Computed properties of LaPd4Au (Cmmm)

LaPd4Au was derived from LaPd4Cu (Cmmm; itself a constructed crystal) by replacing Cu by Au.

How was it computed?
The geometry is from r2SCAN (our DFT code, 500 eV cutoff) under symmetry constraints. Values from the hybrid HSE06 (our DFT code) follow a separate relaxation.

Computing times, on virtual CPUs of a shared AMD EPYC server
Method | k-points | One run
r2SCAN (our DFT code) | 8×8×8 | 71 s on 1 CPU
r2SCAN+SOC (our DFT code) | 8×8×8 | 65 s on 2 CPUs
r2SCAN-L (VASP) | 8×8×8 | not given
HSE06 (our DFT code) | 7×7×7 | 42 s on 6 CPUs
HSE12s+SOC (our DFT code) | 7×7×7 | 2.4 min on 16 CPUs
One run is the wall time to compute the 6-atom cell from scratch, at fixed geometry with those k-points, plus any analysis of its bands, orbitals and charges, which differs between methods.

The plasma energy is the unscreened one, from the bands' slopes on the Fermi surface, which was sampled on a fine grid of its own, and not on the k-mesh. It is not the plasmon's energy, which is shifted by transitions between bands. Among metals that have been measured, Drude fits to optical data mostly come within 10% of such values for simple and noble metals. They are up to about 40% lower for transition metals and their compounds, and lower still for strongly correlated ones. The mean over directions is a root mean square. Spin-orbit coupling can matter with Au: in tests on metals with 5d elements, it lowered the plasma energy by 5% typically and 17% at most. The product ρλ of resistivity and mean free path follows from the Fermi surface alone, which was sampled on a fine grid of its own, and not on the k-mesh. It assumes one mean free path λ for all electrons, and gives neither ρ nor λ by itself. The smaller it is, the less resistivity a thin film's or wire's surfaces add. As a guide to real films it is rough: among metals that have been measured, fits to resistivity against thickness match it for some, and are larger for most, at times tenfold. The mean over directions is a harmonic one. Spin-orbit coupling can matter with Au: in tests on W and Pt, it raised ρλ by 10 to 25%. HSE06 tends to make a metal's bands too wide and its moments too large, so a GGA is often nearer to measurement.

Where are the atoms?
The crystal is orthorhombic (Cmmm). Its primitive cell in POSCAR format:
LaPd4Au
1.0
2.6797 -4.689 0
2.6797 4.689 0
0 0 4.5185
Au Pd La
1 4 1
Direct
0.5 0.5 0.5
0 0.5 0.5
0.5 0 0.5
0.6733 0.3267 0
0.3267 0.6733 0
0 0 0

What does the calculation predict?
Formation energy (eV/atom): r2SCAN gives −0.653, HSE06 gives −0.741
Volume per atom (Å³): r2SCAN gives 18.93, HSE06 gives 19.03
Drude plasma energy (mean over directions), in eV: r2SCAN gives 4.06
Resistivity times mean free path, ρλ (mean over directions), in 10⁻¹⁶ Ω m²: r2SCAN gives 16.8

It has no band gap in r2SCAN, and the states at the Fermi level are mainly Pd d. It has none in HSE06 or HSE12s+SOC either.

What is known of its stability?
At 0 K, PBEsol in our DFT code finds an imaginary vibration in a supercell of 72 atoms, which may only come from too few k-points.